Relaxed surfaces of CoTeSe (P21/c)

Miller indices refer to the conventional cell with roughly a = 6.3 Å, b = 6.1 Å, c = 6.3 Å, beta = 107.2°. A slab's termination, or an adsorbate's site, needn't be the most stable one. Unless it was free, the lattice is the bulk crystal's, which may come from another functional.

A (100) slab (8 Co, 8 Se and 8 Te atoms, net moment 7.8 μB), relaxed in RPBE:
24
Lattice="6.154 0 0 0 6.4308 0 0 0 24.8833" pbc="T T F"
Se 3.95 2.471 7.16
Se 5.281 5.686 7.16
Co 3.225 0.262 7.888
Co 6.006 3.477 7.888
Te 0.814 1.072 8.339
Te 2.263 4.288 8.339
Te 3.887 0.257 10.309
Te 5.344 3.473 10.309
Co 0.058 1.134 10.967
Co 3.019 4.349 10.967
Se 2.259 2.067 11.584
Se 0.818 5.283 11.584
Se 5.336 1.148 13.299
Se 3.895 4.364 13.299
Co 3.135 2.082 13.916
Co 6.096 5.297 13.916
Te 0.81 2.958 14.574
Te 2.267 6.174 14.574
Te 3.891 2.143 16.544
Te 5.34 5.358 16.544
Co 0.148 2.953 16.995
Co 2.929 6.169 16.995
Se 0.873 0.745 17.724
Se 2.204 3.96 17.724

A (100) slab with CO2H added as an adsorbate (1 C, 8 Co, 1 H, 2 O, 8 Se and 8 Te atoms, net moment 6.7 μB), relaxed in RPBE with the first 12 atoms held:
28
Lattice="6.154 0 0 0 6.4308 0 0 0 24.8833" pbc="T T F"
Se 3.95 2.471 5.91
Se 5.281 5.686 5.91
Co 3.225 0.262 6.638
Co 6.006 3.477 6.638
Te 0.814 1.072 7.089
Te 2.263 4.288 7.089
Te 3.887 0.257 9.059
Te 5.344 3.473 9.059
Co 0.058 1.134 9.717
Co 3.019 4.349 9.717
Se 2.259 2.067 10.334
Se 0.818 5.283 10.334
Se 5.331 1.143 12.035
Se 3.889 4.364 12.057
Co 3.131 2.072 12.666
Co 6.096 5.303 12.67
Te 0.804 2.956 13.298
Te 2.271 6.157 13.381
Te 3.864 2.138 15.235
Te 5.349 5.353 15.249
Co 0.124 2.941 15.694
Co 2.98 6.188 15.919
Se 2.151 3.887 16.449
Se 0.817 0.727 16.463
C 3.544 6.316 17.801
O 3.446 1.161 18.326
O 3.949 5.398 18.493
H 3.759 1.103 19.256

A (100) slab with CO2H added as an adsorbate (1 C, 8 Co, 1 H, 2 O, 8 Se and 8 Te atoms, net moment 6.7 μB), relaxed in RPBE with the first 12 atoms held:
28
Lattice="6.154 0 0 0 6.4308 0 0 0 24.8833" pbc="T T F"
Se 3.95 2.471 5.91
Se 5.281 5.686 5.91
Co 3.225 0.262 6.638
Co 6.006 3.477 6.638
Te 0.814 1.072 7.089
Te 2.263 4.288 7.089
Te 3.887 0.257 9.059
Te 5.344 3.473 9.059
Co 0.058 1.134 9.717
Co 3.019 4.349 9.717
Se 2.259 2.067 10.334
Se 0.818 5.283 10.334
Se 5.33 1.137 12.031
Se 3.893 4.364 12.057
Co 3.129 2.079 12.657
Co 6.097 5.304 12.663
Te 0.8 2.963 13.277
Te 2.262 6.168 13.394
Te 3.859 2.151 15.217
Te 5.345 5.335 15.23
Co 0.118 2.943 15.66
Co 2.962 6.166 15.827
Se 0.791 0.746 16.398
Se 2.153 3.885 16.421
O 3.385 0.039 17.74
O 4.92 4.809 18.091
C 4.195 5.749 18.456
H 4.203 6.066 19.523
